Relaxed structures: Al3La on amorphous ZrO2

The learned potential PET-MAD made the oxide and the electrode by melting and quenching. DFT then relaxed the atoms toward forces of 0.1 eV/Å.

A periodic stack of oxide and electrode (Al42La14O84Zr42), relaxed in r2SCAN:
182
Lattice="10.5 0 0 0 10.5 0 0 0 27.0433" pbc="T T T"
O 8.964 1.102 -0.002
O 6.967 5.596 0.01
Zr 3.664 2.396 0.13
Zr 9.785 9.505 0.425
O 3.62 7.484 0.597
Zr 1.621 6.284 0.67
O 8.529 7.774 0.668
Zr 10.361 2.649 0.888
O 3.604 0.447 1.124
O 0.563 0.589 1.225
Zr 7.143 1.231 1.25
O 0.76 4.528 1.23
O 5.493 2.804 1.299
O 0.62 7.916 1.383
O 8.278 3.017 1.558
O 5.637 8.674 1.602
O 8.234 9.996 1.812
Zr 7.102 4.704 1.887
O 5.273 5.783 1.9
O 2.857 2.757 2.079
Zr 7.45 8.172 2.413
Zr 2.119 0.349 2.519
O 2.547 6.108 2.453
O 2.904 8.979 2.662
Zr 4.297 7.41 2.774
O 8.067 6.145 2.858
O 0.235 2.683 3.025
O 6.26 1.075 3.113
Zr 4.701 2.602 3.241
Zr 1.663 4.247 3.253
Zr 1.345 7.792 3.493
O 6.306 3.954 3.698
O 0.377 5.907 3.707
O 0.706 9.768 3.693
O 3.261 1.143 4.05
O 5.947 7.705 3.954
O 8.863 0.867 4.217
O 3.564 4.117 4.188
O 8.497 8.346 4.257
O 3.061 7.308 4.567
Zr 9.218 6.349 4.764
Zr 9.889 2.564 4.947
O 8.869 4.352 4.902
Zr 6.996 0.893 5.069
O 5.303 2.201 5.346
O 1.218 3.643 5.251
Zr 9.857 9.8 5.258
O 0.414 7.821 5.455
O 5.499 10.013 5.575
Zr 6.774 4.073 5.661
Zr 3.821 0.578 5.86
Zr 6.476 8.173 5.875
O 7.289 6.139 5.962
O 0.103 1.025 6.123
O 7.871 2.415 6.077
Zr 3.233 3.84 6.164
O 2.495 9.685 6.314
O 7.898 9.923 6.345
Zr 2.703 7.652 6.54
O 4.765 7.556 6.718
O 5.122 4.45 6.788
O 2.997 2.017 7.013
O 2.616 5.477 7.132
Al 10.457 7.738 7.37
Al 8.244 6.456 7.627
Al 8.518 9.292 7.973
La 1.252 0.464 8.139
La 4.849 6.055 8.58
La 0.734 5.043 8.681
Al 1.971 7.881 9.402
Al 4.137 9.43 9.483
Al 7.752 4.779 9.648
Al 6.713 9.229 10.025
Al 8.867 0.364 10.086
Al 9.278 7.091 10.093
Al 1.769 2.64 10.471
La 5.971 1.984 10.59
Al 9.418 3.01 10.651
Al 0.532 9.454 10.848
Al 2.798 0.42 11.178
Al 3.205 4.795 11.212
Al 6.675 6.838 11.193
Al 3.837 7.454 11.55
Al 1.021 6.77 11.673
Al 8.719 8.699 12.042
Al 4.988 9.89 12.28
Al 0.939 4.122 12.421
Al 5.445 4.622 12.551
Al 2.172 9.142 13.033
La 8.685 5.436 13.112
La 10.324 1.109 13.18
Al 6.869 2.546 13.554
Al 5.785 7.107 13.711
La 3.595 2.081 13.876
Al 10.399 8.336 14.391
La 2.623 6.191 14.462
La 7.322 9.999 14.456
Al 4.337 9.143 14.823
Al 0.453 3.797 15.082
Al 5.88 4.559 15.202
Al 1.96 10.074 15.551
Al 8.634 2.38 15.833
Al 7.367 6.706 15.887
Al 5.934 1.912 16.042
Al 9.942 5.932 16.241
Al 9.865 10.276 16.371
Al 1.503 1.994 16.644
Al 4.036 3.546 16.89
Al 0.844 8.07 16.948
Al 3.413 8.017 17.045
Al 5.949 8.737 16.966
Al 5.231 6.081 17.482
Al 7.468 0.331 17.668
Al 10.05 3.549 17.722
La 3.942 0.549 18.274
La 1.962 5.386 18.546
La 7.051 3.64 18.564
La 8.593 7.736 18.666
La 10.286 0.764 19.571
O 8.118 5.655 19.982
O 9.879 8.988 20.166
Zr 6.733 10.211 20.326
O 4.589 5.027 20.44
O 2.092 7.077 20.417
O 4.718 10.263 20.412
O 6.439 2.184 20.493
O 6.954 8.207 20.516
Zr 9.776 4.547 20.588
O 1.754 10.233 20.607
Zr 6.327 6.283 20.801
O 1.681 4.483 20.857
O 3.31 2.019 21.097
Zr 0.932 8.49 21.257
Zr 4.921 3.226 21.402
O 10.299 2.508 21.462
O 8.297 0.342 21.646
Zr 3.154 5.969 21.696
Zr 8.062 2.421 21.846
Zr 3.368 10.494 21.944
O 6.537 4.628 22.115
Zr 1.675 2.943 22.19
O 4.879 7.074 22.207
O 9.961 5.468 22.381
O 2.522 8.8 22.72
O 3.554 4.11 22.781
O 5.886 2.428 23.069
O 10.49 8.623 23.113
O 2.277 1.183 23.288
O 4.973 10.12 23.302
O 2.214 6.252 23.407
O 8.513 3.35 23.616
Zr 8.752 9.707 23.614
O 7.316 8.255 23.802
Zr 5.195 8.161 23.938
O 1.21 3.761 24.031
Zr 6.397 4.254 24.197
O 7.441 0.597 24.295
O 10.121 0.842 24.322
Zr 9.855 4.977 24.276
Zr 1.565 7.927 24.509
O 7.838 5.601 24.576
Zr 5.476 1.203 24.763
Zr 2.972 4.657 24.792
O 4.922 5.662 24.766
O 3.561 8.442 25.138
Zr 1.566 0.827 25.158
Zr 8.676 2.025 25.234
O 4.234 2.967 25.162
O 10.049 6.76 25.214
O 6.784 2.788 25.592
O 8.924 9.183 25.644
O 3.64 0.589 25.708
O 1.993 6.271 25.764
Zr 8.004 7.291 25.777
O 1.097 9.49 25.859
O 5.907 7.893 25.988
O 9.746 3.551 26.063
O 1.65 2.284 26.566
O 6.002 0.41 26.787
O 3.494 4.632 26.918
Zr 4.981 6.121 26.906
Zr 4.439 9.415 26.96

A periodic stack of oxide and electrode (Al42La14O84Zr42), relaxed in r2SCAN:
182
Lattice="10.5 0 0 0 10.5 0 0 0 27.1044" pbc="T T T"
O 8.202 7.439 0.016
O 7.998 10.067 0.016
Zr 6.865 1.269 0.09
O 5.535 10.081 0.094
Zr 6.978 5.708 0.289
Zr 2.09 3.486 0.42
O 3.034 1.568 0.461
O 0.568 4.821 0.516
Zr 9.357 3.565 0.874
O 3.069 6.818 1.092
Zr 9.359 9.087 1.196
O 0.318 7.409 1.516
O 0.422 2.456 1.556
O 8.566 5.297 1.732
Zr 2.109 8.593 1.811
O 5.87 1.571 1.854
O 0.632 10.022 1.923
O 3.432 3.708 1.964
O 5.97 5.142 2.028
O 8.059 2.803 2.208
O 3.523 10.07 2.286
O 8.796 0.235 2.409
Zr 3.874 1.726 2.431
Zr 4.116 5.953 2.654
O 8.631 7.917 2.789
Zr 0.09 1.173 3.086
O 5.375 7.493 3.15
O 1.625 5.471 3.338
O 6.307 9.777 3.289
Zr 7.433 4.512 3.391
Zr 7.279 1.087 3.503
O 2.101 1.58 3.491
Zr 10.32 6.585 3.463
O 2.952 7.799 3.602
Zr 4.44 9.314 3.953
Zr 7.163 8.056 4.189
O 6.507 2.941 4.307
O 9.194 5.08 4.261
O 0.478 8.384 4.301
O 4.585 1.091 4.383
O 9.003 1.844 4.422
O 4.184 5.119 4.472
O 6.787 5.968 4.838
Zr 2.13 4.729 5.123
O 0.424 0.464 5.171
O 7.815 9.915 5.19
O 0.755 3.164 5.364
O 2.961 9.725 5.428
Zr 2.358 1.267 5.544
O 8.813 7.528 5.463
O 0.625 6.138 5.6
Zr 2.001 7.966 5.653
O 5.55 8.3 5.695
O 3.244 3.079 5.764
Zr 9.703 9.412 5.773
Zr 5.247 2.647 5.868
Zr 5.163 6.213 6.107
Zr 9.741 2.246 6.269
O 3.094 6.383 6.26
Zr 9.273 5.731 6.386
O 8.618 3.846 6.787
O 5.545 4.378 6.897
O 6.607 1.768 7.006
O 0.644 8.62 7.054
O 9.209 0.292 7.29
La 6.562 10.01 7.459
Al 3.568 0.849 8.222
Al 1.285 2.209 8.543
La 7.012 3.682 8.628
Al 0.632 8.173 8.818
Al 9.818 0.475 8.995
Al 0.337 5.254 8.966
Al 8.372 7.098 8.986
Al 5.509 6.976 9.243
Al 3.772 8.967 9.209
Al 2.626 6.57 9.678
Al 2.465 3.966 10.113
Al 1.836 0.091 10.288
Al 4.942 1.113 10.387
Al 7.68 0.927 10.459
Al 6.287 9.204 10.804
Al 8.948 5.337 10.876
Al 4.773 5.067 10.998
La 9.678 8.817 11.505
La 10.372 2.537 11.615
Al 6.882 6.773 11.7
Al 6.587 3.108 11.893
Al 1.028 5.652 11.929
La 3.737 7.993 12.351
Al 5.426 0.434 12.887
Al 1.748 0.045 12.983
Al 7.992 1.016 13.143
La 3.344 2.977 13.129
Al 5.414 5.595 13.725
La 8.623 5.129 13.927
Al 9.917 10.301 14.268
Al 1.055 4.63 14.527
La 7.109 8.781 14.72
La 1.212 7.76 15.027
Al 3.881 10.413 15.015
Al 9.8 2.47 15.107
La 6.097 2.68 15.14
Al 4.281 7.669 15.536
Al 1.449 0.855 15.678
Al 3.6 4.837 15.824
Al 6.416 5.781 16.279
Al 8.053 0.78 16.584
Al 3.566 2.129 16.844
Al 9.096 6.49 16.79
Al 10.017 9.558 16.868
Al 8.347 3.592 17.165
Al 5.649 0.204 17.51
Al 2.931 6.82 17.63
Al 10.338 1.531 17.71
La 0.984 4.309 17.926
Al 5.429 7.743 17.941
Al 0.4 7.582 18.293
Al 7.887 8.539 18.25
La 2.625 9.957 18.592
La 5.062 4.396 18.835
La 8.005 1.416 19.865
O 7.959 9.203 19.934
O 0.764 4.975 20.107
O 3.899 9.849 20.479
O 5.707 3.115 20.74
O 3.395 4.641 20.68
Zr 5.846 9.287 20.841
Zr 2.279 6.431 20.859
Zr 9.818 8.76 20.902
O 8.524 3.563 20.993
O 1.368 8.564 21.217
O 9.547 0.308 21.371
O 9.359 6.773 21.441
Zr 10.054 4.78 21.646
Zr 3.801 2.986 21.715
O 3.85 7.357 21.681
O 6.799 0.448 21.922
O 2.626 1.355 21.967
O 6.622 7.756 22.028
Zr 2.756 9.627 22.344
Zr 6.973 3.686 22.355
O 1.317 5.863 22.573
O 4.835 9.541 22.793
O 0.336 3.473 23.093
O 5.762 5.14 23.129
O 9.315 8.856 23.091
Zr 8.711 0.381 23.216
O 5.259 2.623 23.214
O 8.522 4.915 23.28
Zr 8.249 6.993 23.251
Zr 4.995 7.439 23.392
O 2.955 3.527 23.535
O 1.083 10.26 23.471
O 7.798 2.34 23.621
Zr 5.596 0.681 23.799
Zr 1.489 1.769 23.822
O 2.593 8.284 23.904
O 9.993 1.374 24.374
Zr 1.636 4.937 24.417
O 3.408 0.696 24.464
Zr 0.632 8.484 24.542
O 3.976 6.087 24.578
O 9.804 6.898 24.578
O 6.817 7.301 24.613
O 7.17 10.183 24.566
Zr 9.366 3.382 24.791
Zr 4.79 4.137 24.782
O 4.747 8.718 25.235
O 1.02 3.048 25.544
O 5.479 1.645 25.723
O 1.545 6.664 25.689
O 3.18 4.384 26.101
O 6.14 4.386 26.149
Zr 3.545 7.268 26.243
Zr 6.693 8.674 26.178
O 8.796 4.863 26.31
Zr 3.808 0.133 26.376
O 10.425 8.772 26.367
O 8.493 2.364 26.552
Zr 10.175 6.437 26.645
O 2.655 9.044 26.928
O 5.53 7.088 27.065

A periodic stack of oxide and electrode (Al42La14O84Zr42), relaxed in r2SCAN:
182
Lattice="10.5 0 0 0 10.5 0 0 0 26.6456" pbc="T T T"
Zr 7.364 9.771 0.019
Zr 4.365 0.934 0.098
O 2.785 2.647 0.084
Zr 7.584 2.497 0.213
O 5.377 2.886 0.194
Zr 3.803 4.503 0.234
O 9.347 3.77 0.298
O 1.43 8.491 0.274
O 2.646 0.204 0.732
O 8.711 0.795 0.671
O 9.253 8.877 0.689
O 0.574 1.532 0.841
O 6.254 0.703 1.16
O 7.514 6.4 1.244
O 3.322 6.209 1.284
Zr 5.39 7.201 1.4
O 10.422 6.264 1.528
O 4.297 8.905 1.63
O 1.206 3.942 1.776
O 6.877 8.778 1.96
Zr 2.106 9.145 2.046
Zr 2.245 2.096 2.072
O 7.427 3.356 2.07
Zr 9.932 0.425 2.309
O 3.811 3.905 2.319
Zr 9.603 4.276 2.303
Zr 8.946 7.556 2.28
O 4.212 1.339 2.414
Zr 5.623 2.878 2.891
Zr 2.233 5.397 2.913
O 0.008 8.911 3.038
Zr 5.471 10.1 2.958
O 1.533 0.394 3.069
O 9.993 2.431 3.164
O 5.393 6.744 3.327
O 2.158 7.389 3.3
O 8.582 5.616 3.401
O 6.327 1.254 3.926
O 8.851 0.141 4.123
O 3.736 9.606 4.102
O 2.259 2.565 4.208
O 0.399 4.836 4.165
O 8.589 7.799 4.431
O 5.527 3.74 4.681
O 3.138 5.45 4.72
Zr 6.503 7.291 4.84
O 6.304 9.337 4.778
Zr 2.481 0.495 5.035
Zr 0.185 2.789 5.101
Zr 3.146 7.637 5.069
Zr 10.162 9.248 5.151
Zr 9.387 5.817 5.296
Zr 7.421 0.355 5.499
O 0.481 0.828 5.549
O 1.724 9.116 5.54
Zr 3.474 3.667 5.728
O 8.935 3.678 5.667
O 7.392 5.839 5.913
O 4.899 7.346 6.071
O 3.712 1.534 6.245
O 10.392 7.387 6.224
Zr 6.883 3.833 6.377
O 1.523 3.367 6.523
O 8.699 9.669 6.579
O 6.925 1.83 6.851
O 4.944 3.882 7.138
Al 1.33 7.02 7.342
Al 1.611 4.36 8.009
La 4.286 6.138 8.113
La 4.777 1.757 8.358
La 9.083 8.442 8.586
Al 9.752 5.156 8.673
Al 7.209 5.081 9.14
Al 1.842 8.94 9.213
La 8.072 2.109 10.02
Al 1.363 6.332 10.048
Al 0.164 0.303 10.095
Al 6.599 9.795 10.127
Al 0.45 3.419 10.312
Al 3.06 3.925 10.265
Al 6.198 7.174 10.402
Al 4.064 9.109 10.625
Al 2.571 1.018 10.718
Al 5.664 3.997 11.098
Al 5.304 1.161 11.596
Al 3.904 6.315 11.552
La 8.954 6.032 11.674
Al 8.883 9.608 11.705
La 1.401 8.385 12.438
Al 1.52 4.93 12.452
Al 3.443 3.008 12.729
Al 3.222 0.232 13.094
Al 7.591 0.87 13.181
La 0.22 1.925 13.219
Al 7.7 3.592 13.25
La 5.764 8.551 13.329
Al 5.31 4.698 13.866
Al 8.97 8.357 14.134
Al 3.16 6.372 14.197
Al 7.602 6.08 14.545
La 5.081 1.52 15.025
La 0.088 5.574 15.155
Al 3.206 8.938 15.214
Al 2.617 3.617 15.281
Al 7.737 10.336 15.641
Al 8.232 2.565 15.695
Al 1.894 0.982 15.801
Al 0.479 9.143 15.791
Al 5.467 6.531 16.033
Al 0.188 2.981 16.641
Al 5.531 9.06 16.709
Al 3.022 5.762 16.828
Al 5.098 3.938 16.864
Al 7.761 4.879 17.004
Al 9.737 0.668 17.478
La 8.538 7.974 17.48
Al 3.334 10.208 17.515
Al 0.875 6.697 17.97
Al 0.899 9.425 18.545
La 6.379 1.198 18.551
La 2.427 2.65 18.872
La 5.651 6.183 19.234
O 1.138 6.149 19.696
O 8.256 7.681 19.804
O 4.49 1.691 20.071
O 0.305 2.849 20.248
O 3.836 4.687 20.258
O 5.867 9.919 20.343
O 3.876 7.936 20.357
Zr 3.769 10.011 20.359
Zr 10.31 0.8 20.516
O 6.623 4.16 20.451
Zr 10.166 7.315 20.621
O 1.96 0.786 20.882
Zr 2.748 6.351 20.911
Zr 7.525 9.066 21.123
Zr 4.943 3.226 21.284
O 9.434 5.398 21.352
O 6.39 6.813 21.473
O 8.619 0.263 21.739
O 1.442 7.911 21.858
Zr 0.031 3.719 22.001
Zr 7.561 5.017 22.014
O 1.462 5.125 22.14
O 9.089 8.057 22.266
O 0.131 1.556 22.52
O 3.329 3.039 22.547
O 3.563 10.304 22.485
O 5.88 1.657 22.732
O 3.813 6.138 22.691
O 8.612 3.301 22.81
O 5.836 4.311 22.91
Zr 2.201 1.386 22.976
O 6.652 8.957 23.091
Zr 5.511 7.072 23.278
Zr 8.715 1.33 23.599
Zr 2.126 8.577 23.628
O 7.352 6.249 23.824
Zr 5.222 10.349 23.77
Zr 2.514 4.889 23.877
O 1.208 3.26 24.015
O 4.198 8.454 23.983
Zr 8.737 8.022 24.219
Zr 5.621 2.944 24.392
O 1.664 10.466 24.4
O 2.124 6.802 24.59
O 4.133 1.407 24.699
O 0.23 8.395 24.716
O 4.133 4.292 24.872
O 8.714 9.967 24.871
O 7.051 1.399 25.05
O 9.945 1.698 25.134
O 7.213 3.914 25.373
O 9.426 6.329 25.372
O 7.163 7.907 25.696
O 5.427 9.927 25.768
O 1.722 4.901 25.985
Zr 7.509 5.808 25.993
Zr 0.69 3.04 26.13
Zr 0.18 10.208 26.111
Zr 0.732 6.788 26.175
O 5.427 5.853 26.489

A periodic stack of oxide and electrode (Al42La14O84Zr42), relaxed in r2SCAN:
182
Lattice="10.5 0 0 0 10.5 0 0 0 26.8236" pbc="T T T"
Zr 3.726 9.342 0.047
O 6.266 3.681 0.145
O 8.805 2.958 0.202
Zr 7.874 5.126 0.18
Zr 7.393 8.575 0.174
O 8.244 10.406 0.315
Zr 6.952 1.7 0.375
Zr 4.385 5.78 0.509
O 2.393 5.995 0.683
O 0.086 1.167 1.023
O 0.773 3.659 1.2
O 8.434 7.153 1.323
O 4.127 7.803 1.32
O 2.774 10.495 1.327
O 0.19 8.95 1.424
O 5.449 1.317 1.719
O 3.654 4.031 1.719
O 0.374 6.367 1.945
O 6.362 8.947 2.074
Zr 9.578 2.785 2.201
O 8.276 4.487 2.152
O 5.733 5.96 2.168
O 7.864 1.668 2.325
Zr 1.831 4.978 2.419
Zr 1.151 0.058 2.46
Zr 4.158 2.358 2.794
Zr 9.692 7.694 2.947
Zr 6.954 0.047 3.204
Zr 5.015 7.752 3.18
O 8.731 9.514 3.408
O 2.453 1.446 3.518
Zr 6.955 5.089 3.527
O 10.35 1.365 3.613
O 3.197 6.416 3.628
O 0.097 3.997 3.68
O 5.482 3.62 3.871
O 0.741 9.213 4.083
O 8.281 6.574 4.233
O 5.297 1.037 4.274
O 2.693 3.906 4.277
O 3.69 8.965 4.262
O 0.394 6.649 4.612
O 6.254 8.976 4.659
Zr 1.152 2.541 4.802
O 5.692 6.339 4.834
Zr 2.123 7.792 4.89
O 7.853 0.937 5.041
O 7.903 3.941 5.042
Zr 9.579 10.368 5.163
Zr 4.044 5.071 5.296
Zr 9.685 5.129 5.335
Zr 6.407 2.442 5.447
Zr 4.86 10.049 5.816
Zr 7.233 7.542 6.039
O 0.506 0.999 6.075
O 8.88 8.763 6.179
O 3.005 6.443 6.32
O 0.174 3.718 6.379
O 5.061 3.748 6.446
O 5.576 1.147 6.851
O 8.818 6.026 6.972
O 5.587 8.663 7.153
La 1.327 1.994 8.031
La 3.451 7.675 8.301
La 9.66 7.788 8.372
La 5.204 2.721 8.631
La 8.828 4.145 8.634
Al 6.587 8.504 8.698
Al 6.119 5.942 9.142
Al 8.006 10.43 9.631
Al 1.324 5.069 9.744
Al 1.418 9.574 9.909
Al 3.378 0.649 10.017
Al 10.224 1.072 10.311
Al 4.011 5.53 10.819
Al 5.684 10.441 10.822
Al 2.741 3.093 10.958
Al 6.778 4.434 11.183
Al 1.593 7.262 11.225
Al 9.596 5.72 11.37
Al 9.754 9.262 11.447
Al 0.158 3.328 11.531
Al 3.704 8.898 11.641
La 7.043 7.689 11.829
La 7.921 1.709 12.245
Al 4.567 1.918 12.485
La 1.492 0.699 13.161
Al 4.425 6.671 13.195
Al 10.18 7.321 13.449
La 2.062 4.866 13.691
Al 5.564 4.128 13.788
Al 2.268 8.123 13.802
Al 8.812 9.71 13.934
La 5.279 9.644 14.345
La 8.722 4.605 14.652
Al 6.88 1.89 15.116
Al 3.83 2.188 15.215
Al 9.545 1.265 15.372
Al 5.788 6.258 15.498
Al 7.853 7.803 15.521
Al 1.129 2.854 15.869
Al 3.347 7.044 16.039
La 0.473 8.329 16.314
Al 3.222 10.189 16.543
Al 6.163 3.862 16.698
Al 7.727 10.265 16.771
Al 3.651 4.482 17.029
Al 0.345 5.13 17.028
Al 5.47 1.063 17.225
Al 1.12 0.799 17.506
Al 8.118 5.565 17.783
Al 8.341 8.195 18.145
La 8.931 2.458 18.408
Al 1.619 3.304 18.602
Al 2.194 6.192 18.593
La 5.229 8.139 18.627
Al 3.412 1.446 18.698
Al 10.027 9.914 18.916
O 8.083 4.775 19.469
O 0.535 2.972 20.148
O 0.754 9.555 20.248
O 5.781 9.845 20.299
O 7.544 2.01 20.363
O 3.28 0.926 20.464
Zr 8.127 6.945 20.498
O 6.106 6.604 20.557
O 3.631 8.057 20.554
Zr 7.721 10.339 20.682
O 5.077 3.985 20.831
O 10.222 6.621 20.944
Zr 0.888 0.966 21.032
Zr 7.095 3.788 21.037
Zr 0.552 4.771 21.24
Zr 4.117 6.051 21.163
Zr 1.332 7.932 21.291
Zr 3.753 2.655 21.638
O 8.394 8.649 21.643
Zr 4.228 9.762 21.612
O 2.651 4.47 21.712
O 9.621 0.91 21.934
O 8.932 4.448 21.956
O 2.282 9.566 22.399
O 1.928 1.946 22.553
O 2.662 6.891 22.673
O 4.517 0.981 22.837
O 7.206 0.086 22.873
O 6.861 3.043 22.969
O 4.958 5.826 23.034
O 0.637 5.014 23.225
O 5.013 8.759 23.206
O 0.3 8.243 23.252
Zr 8.466 1.635 23.488
O 8.028 6.798 23.54
O 3.97 3.36 23.563
Zr 8.837 8.744 23.657
Zr 2.692 5.092 23.928
Zr 9.146 5.111 23.9
Zr 2.345 8.377 24.183
O 9.586 3.07 24.434
Zr 5.781 7.028 24.42
Zr 5.653 10.489 24.437
Zr 2.822 1.679 24.465
O 9.341 0.064 24.582
Zr 5.728 3.462 24.765
O 6.995 8.781 24.875
O 3.423 10.16 24.898
O 7.381 4.757 24.974
O 7.041 1.587 25.106
O 1.686 6.519 25.075
O 1.972 3.541 25.182
O 4.452 5.058 25.424
O 4.079 7.681 25.433
O 1.087 1.136 25.494
O 4.625 1.834 25.471
O 9.415 8.252 25.884
O 9.762 5.418 26.048
Zr 0.294 2.912 26.135
O 1.531 8.848 26.079
Zr 10.271 10.143 26.383
O 6.407 6.677 26.467
O 5.612 10.004 26.519
Zr 0.575 6.991 26.74

A periodic stack of oxide and electrode (Al42La14O84Zr42), relaxed in r2SCAN:
182
Lattice="10.5 0 0 0 10.5 0 0 0 26.7463" pbc="T T T"
Zr 1.953 7.974 0.096
Zr 9.552 0.182 0.218
O 0.055 8.511 0.194
Zr 2.072 2.542 0.306
Zr 9.694 6.408 0.384
Zr 7.711 2.99 0.504
O 3.411 4.078 0.63
O 1.153 6.226 0.95
O 3.791 6.625 1.02
O 5.79 9.802 1.046
O 0.771 1.044 1.349
O 3.42 1.269 1.268
O 8.662 4.833 1.257
O 6.316 7.3 1.338
O 2.958 9.107 1.411
O 6.012 1.95 1.54
O 6.016 4.524 1.6
O 1.255 3.611 1.972
Zr 2.579 5.247 2.082
O 8.985 7.169 2.123
O 8.892 9.853 2.134
O 8.519 2.221 2.333
Zr 4.631 8.117 2.333
Zr 7.197 0.388 2.359
Zr 2.269 0.29 2.601
Zr 7.357 5.928 2.577
Zr 10.288 2.639 3.162
Zr 5.574 3.191 3.188
O 2.945 6.89 3.449
O 0.871 9.285 3.431
O 3.854 4.377 3.503
Zr 9.51 8.408 3.569
O 5.987 9.367 3.608
O 4.039 1.843 3.752
O 5.506 6.8 3.759
O 3.442 9.584 3.877
O 7.073 4.373 3.996
O 1.507 1.607 4.114
O 6.583 1.417 4.164
O 10.085 4.251 4.224
O 8.021 6.958 4.364
Zr 4.841 0.3 4.779
O 9.581 1.39 4.798
Zr 2.032 8.166 4.786
O 0.239 7.15 4.985
Zr 4.243 5.85 5.137
O 8.42 9.335 5.052
Zr 6.64 8.085 5.228
Zr 3.021 3.023 5.274
O 2.355 5.109 5.508
O 5.012 3.787 5.629
Zr 7.974 0.795 5.922
Zr 0.325 5.048 5.912
O 3.735 7.792 5.927
Zr 0.697 0.931 6.026
Zr 7.139 4.509 6.061
O 3.513 1.084 6.217
O 5.987 6.288 6.335
O 1.433 9.527 6.284
O 6.135 10.276 6.257
O 1.111 2.961 6.353
O 7.405 2.58 6.616
O 8.877 5.27 6.731
La 9.67 8.186 7.106
O 9.551 0.276 7.175
La 5.275 1.984 7.815
La 3.2 9.175 7.948
Al 6.461 7.169 8.083
Al 0.91 3.236 8.226
Al 3.283 4.314 8.598
Al 1.419 6.159 8.615
Al 5.8 4.668 9.213
La 8.906 4.893 9.223
Al 6.369 9.596 9.496
La 9.715 0.7 9.647
Al 2.438 1.608 9.57
Al 8.522 8.008 9.931
Al 0.744 8.226 10.108
Al 7.055 2.503 10.575
La 4.106 6.861 10.683
Al 4.727 0.77 10.815
Al 3.86 3.427 11.084
Al 0.964 5.521 11.404
Al 1.145 2.719 11.649
Al 1.742 10.286 11.639
Al 6.717 8.374 11.949
Al 6.257 4.819 11.956
Al 8.572 6.489 12.112
Al 9.678 9.168 12.209
Al 7.439 0.451 12.311
Al 2.015 7.605 12.711
Al 5.527 2.357 12.943
La 8.929 3.48 13.289
La 4.255 9.794 13.581
Al 5.431 6.641 13.896
Al 10.457 6.567 13.975
La 2.771 4.564 14.091
Al 1.521 1.511 14.182
Al 0.78 9.372 14.367
La 7.991 8.577 14.829
Al 6.969 1.172 14.873
Al 5.901 3.618 15.342
Al 4.146 1.657 15.418
Al 9.705 1.007 15.517
Al 2.715 7.564 15.488
Al 7.461 5.657 15.771
Al 10.163 5.155 16.188
Al 4.712 5.856 16.421
Al 0.18 7.745 16.443
Al 5.046 8.593 16.535
Al 1.135 2.982 16.618
Al 8.355 3.166 16.614
La 2.114 10.405 17.26
Al 3.822 3.303 17.411
Al 9.343 9.676 17.55
La 6.417 0.866 18.015
Al 6.312 4.293 18.024
Al 9.899 1.619 18.193
La 2.013 6.02 18.406
La 8.327 6.809 18.63
O 2.548 0.271 19.6
O 10.315 6.499 20.046
Zr 2.145 2.338 20.074
O 6.969 1.1 20.224
O 2.878 7.378 20.213
O 1.965 4.557 20.386
O 8.622 4.093 20.641
O 6.93 6.833 20.631
O 0.249 2.596 20.728
O 4.756 4.801 20.818
O 5.089 9.666 20.841
Zr 8.636 2.058 20.946
Zr 3.045 9.277 20.869
Zr 6.688 4.85 21.148
Zr 0.011 4.735 21.252
O 3.541 1.974 21.507
Zr 3.331 5.843 21.614
O 8.48 8.897 21.582
O 1.089 9.318 21.616
Zr 5.515 1.088 21.742
Zr 10.17 7.824 21.697
Zr 6.447 8.36 21.875
O 6.757 2.828 22.002
O 1.295 6.383 22.426
O 9.18 6.132 22.509
O 4.513 7.383 22.532
O 9.112 1.18 22.761
O 6.636 10.286 22.835
O 3.253 9.685 22.916
O 0.277 3.963 23.064
O 2.943 4.515 23.119
O 6.547 5.232 23.156
O 1.46 1.506 23.377
O 5.022 1.833 23.591
O 10.155 8.634 23.638
Zr 1.266 10.022 23.632
Zr 8.493 9.85 23.727
Zr 3.162 2.588 23.752
O 7.252 7.959 23.774
Zr 6.383 3.329 24.15
O 8.449 3.587 24.156
Zr 1.344 5.357 24.238
Zr 10.091 2.427 24.316
Zr 8.147 5.956 24.26
Zr 3.95 8.257 24.345
O 10.247 0.344 24.915
O 4.57 4.006 24.976
O 2.598 6.743 25.142
O 10.091 5.68 25.219
O 2.282 9.223 25.227
O 1.441 3.423 25.272
O 5.075 9.642 25.344
O 5.265 7.038 25.477
O 3.294 1.592 25.596
O 8 9.83 25.736
O 6.49 2.003 25.786
O 6.92 4.66 25.826
O 8.124 7.082 26.037
Zr 6.594 8.413 26.274
O 9.445 2.254 26.375
Zr 4.983 0.875 26.542
Zr 5.022 5.232 26.489
